Relaxed structures: Bi(0001) on LaScO3(100) (orthorhombic perovskite structure)

The metal film is strained to fit the substrate, and the learned potential PET-MAD placed it. DFT then relaxed the substrate's upper half and the film's two nearest planes, with the rest of the film rigid.

The strained film alone (48 Bi atoms), relaxed in r2SCAN+rVV10:
48
Lattice="-8.0714 0 0 0 -16.9937 0 0 0 34.2261" pbc="T T F"
Bi -2.081 -12.292 18.546
Bi -2.076 -8.03 18.548
Bi -2.084 -16.533 18.586
Bi -6.098 -14.415 18.586
Bi -6.102 -10.163 18.555
Bi -6.109 -5.896 18.565
Bi -2.078 -3.775 18.576
Bi -6.101 -1.653 18.597
Bi -7.521 -16.525 20.227
Bi -3.47 -14.397 20.227
Bi -7.527 -12.274 20.198
Bi -3.468 -10.159 20.19
Bi -7.515 -8.035 20.186
Bi -3.475 -5.913 20.203
Bi -7.519 -3.784 20.216
Bi -3.471 -1.663 20.233
Bi -5.08 -16.526 22.76
Bi -1.044 -14.402 22.76
Bi -5.08 -12.278 22.76
Bi -1.044 -10.153 22.76
Bi -5.08 -8.029 22.76
Bi -1.044 -5.905 22.76
Bi -5.08 -3.781 22.76
Bi -1.044 -1.656 22.76
Bi -2.389 -16.526 24.373
Bi -6.425 -14.402 24.373
Bi -2.389 -12.278 24.373
Bi -6.425 -10.153 24.373
Bi -2.389 -8.029 24.373
Bi -6.425 -5.905 24.373
Bi -2.389 -3.781 24.373
Bi -6.425 -1.656 24.373
Bi -7.77 -16.526 26.771
Bi -3.735 -14.402 26.771
Bi -7.77 -12.278 26.771
Bi -3.735 -10.153 26.771
Bi -7.77 -8.029 26.771
Bi -3.735 -5.905 26.771
Bi -7.77 -3.781 26.771
Bi -3.735 -1.656 26.771
Bi -5.08 -16.526 28.384
Bi -1.044 -14.402 28.384
Bi -5.08 -12.278 28.384
Bi -1.044 -10.153 28.384
Bi -5.08 -8.029 28.384
Bi -1.044 -5.905 28.384
Bi -5.08 -3.781 28.384
Bi -1.044 -1.656 28.384

The substrate's slab alone (24 La, 72 O and 24 Sc atoms), relaxed in r2SCAN+rVV10:
120
Lattice="-8.0714 0 0 0 -16.9937 0 0 0 34.2261" pbc="T T F"
O -7.952 -16.102 5.5
O -4.155 -16.102 5.501
O -7.952 -10.438 5.5
O -4.155 -10.438 5.501
O -7.952 -4.773 5.5
O -4.155 -4.773 5.501
O -6.054 -13.656 6.114
O -6.054 -7.992 6.114
O -6.054 -2.327 6.114
La -2.018 -16.884 6.211
La -2.018 -11.22 6.211
La -2.018 -5.555 6.211
Sc -7.97 -14.326 6.434
Sc -4.138 -14.326 6.433
Sc -7.97 -8.661 6.434
Sc -4.138 -8.661 6.433
Sc -7.97 -2.997 6.434
Sc -4.138 -2.997 6.433
O -2.018 -14.537 6.499
La -6.055 -11.359 6.536
O -2.018 -8.872 6.499
La -6.055 -5.694 6.536
O -2.018 -3.208 6.499
La -6.055 -0.03 6.536
O -3.653 -12.528 7.526
O -0.382 -12.528 7.526
O -3.653 -6.863 7.526
O -0.382 -6.863 7.526
O -3.653 -1.199 7.526
O -0.382 -1.199 7.526
O -7.659 -15.276 8.153
O -4.447 -15.275 8.154
O -7.659 -9.612 8.153
O -4.447 -9.61 8.154
O -7.659 -3.947 8.153
O -4.447 -3.946 8.154
La -2.019 -14.06 8.971
La -2.019 -8.396 8.971
La -2.019 -2.731 8.971
O -6.054 -11.895 9.076
O -6.054 -6.23 9.076
O -6.054 -0.566 9.076
Sc -8.049 -11.358 9.234
Sc -4.059 -11.358 9.233
Sc -8.049 -5.694 9.234
Sc -4.059 -5.694 9.233
Sc -8.049 -0.029 9.234
Sc -4.059 -0.029 9.233
O -2.018 -16.464 9.326
O -2.018 -10.8 9.326
O -2.018 -5.135 9.326
La -6.054 -14.22 9.602
La -6.054 -8.556 9.602
La -6.054 -2.891 9.602
O -3.618 -13.004 10.446
O -0.418 -13.004 10.446
O -3.618 -7.339 10.446
O -0.418 -7.339 10.446
O -3.618 -1.675 10.446
O -0.418 -1.675 10.446
O -7.654 -15.836 10.974
O -4.453 -15.836 10.974
O -7.654 -10.171 10.974
O -4.453 -10.171 10.974
O -7.654 -4.507 10.974
O -4.453 -4.507 10.974
La -2.019 -11.388 11.819
La -2.019 -5.723 11.819
La -2.019 -0.059 11.819
O -6.054 -13.632 12.096
O -6.054 -7.968 12.096
O -6.054 -2.303 12.096
Sc -4.013 -14.191 12.186
Sc -0.024 -14.191 12.186
Sc -4.013 -8.526 12.186
Sc -0.024 -8.526 12.186
Sc -4.013 -2.861 12.186
Sc -0.024 -2.862 12.186
O -2.019 -14.727 12.344
O -2.019 -9.062 12.344
O -2.019 -3.398 12.344
La -6.053 -16.892 12.449
La -6.053 -11.228 12.449
La -6.053 -5.563 12.449
O -3.626 -12.443 13.266
O -0.414 -12.445 13.267
O -3.626 -6.778 13.266
O -0.414 -6.78 13.267
O -3.626 -1.114 13.266
O -0.414 -1.115 13.267
O -7.69 -15.361 13.892
O -4.419 -15.361 13.892
O -7.69 -9.697 13.892
O -4.419 -9.696 13.892
O -7.69 -4.032 13.892
O -4.419 -4.032 13.892
La -2.018 -14.191 14.883
O -6.054 -11.704 14.921
La -2.018 -8.527 14.883
O -6.054 -6.039 14.921
La -2.018 -2.862 14.883
O -6.054 -0.374 14.921
Sc -3.935 -11.494 14.987
Sc -0.102 -11.494 14.986
Sc -3.935 -5.83 14.987
Sc -0.102 -5.83 14.986
Sc -3.935 -0.165 14.987
Sc -0.102 -0.165 14.986
La -6.054 -14.052 15.206
La -6.054 -8.388 15.206
La -6.054 -2.723 15.206
O -2.018 -16.489 15.306
O -2.018 -10.824 15.306
O -2.018 -5.16 15.306
O -3.917 -13.271 15.918
O -0.119 -13.271 15.918
O -3.917 -7.606 15.918
O -0.119 -7.606 15.918
O -3.917 -1.942 15.918
O -0.119 -1.942 15.918

The strained film alone (48 Bi atoms), relaxed in r2SCAN+rVV10:
48
Lattice="-8.0714 0 0 0 -16.9937 0 0 0 34.2261" pbc="T T F"
Bi -1.826 -16.638 17.379
Bi -5.861 -14.514 17.379
Bi -1.826 -12.39 17.379
Bi -5.861 -10.266 17.379
Bi -1.826 -8.141 17.379
Bi -5.861 -6.017 17.379
Bi -1.826 -3.893 17.379
Bi -5.861 -1.769 17.379
Bi -7.265 -16.638 19.019
Bi -3.23 -14.514 19.019
Bi -7.265 -12.389 19.019
Bi -3.23 -10.265 19.019
Bi -7.265 -8.141 19.019
Bi -3.23 -6.017 19.019
Bi -7.265 -3.893 19.019
Bi -3.23 -1.768 19.019
Bi -4.896 -16.645 21.604
Bi -0.861 -14.521 21.604
Bi -4.896 -12.397 21.604
Bi -0.861 -10.273 21.604
Bi -4.896 -8.148 21.604
Bi -0.861 -6.024 21.604
Bi -4.896 -3.9 21.604
Bi -0.861 -1.776 21.604
Bi -2.206 -16.645 23.217
Bi -6.242 -14.521 23.217
Bi -2.206 -12.397 23.217
Bi -6.242 -10.273 23.217
Bi -2.206 -8.148 23.217
Bi -6.242 -6.024 23.217
Bi -2.206 -3.9 23.217
Bi -6.242 -1.776 23.217
Bi -7.587 -16.645 25.615
Bi -3.551 -14.521 25.615
Bi -7.587 -12.397 25.615
Bi -3.551 -10.273 25.615
Bi -7.587 -8.148 25.615
Bi -3.551 -6.024 25.615
Bi -7.587 -3.9 25.615
Bi -3.551 -1.776 25.615
Bi -4.896 -16.645 27.228
Bi -0.861 -14.521 27.228
Bi -4.896 -12.397 27.228
Bi -0.861 -10.273 27.228
Bi -4.896 -8.148 27.228
Bi -0.861 -6.024 27.228
Bi -4.896 -3.9 27.228
Bi -0.861 -1.776 27.228
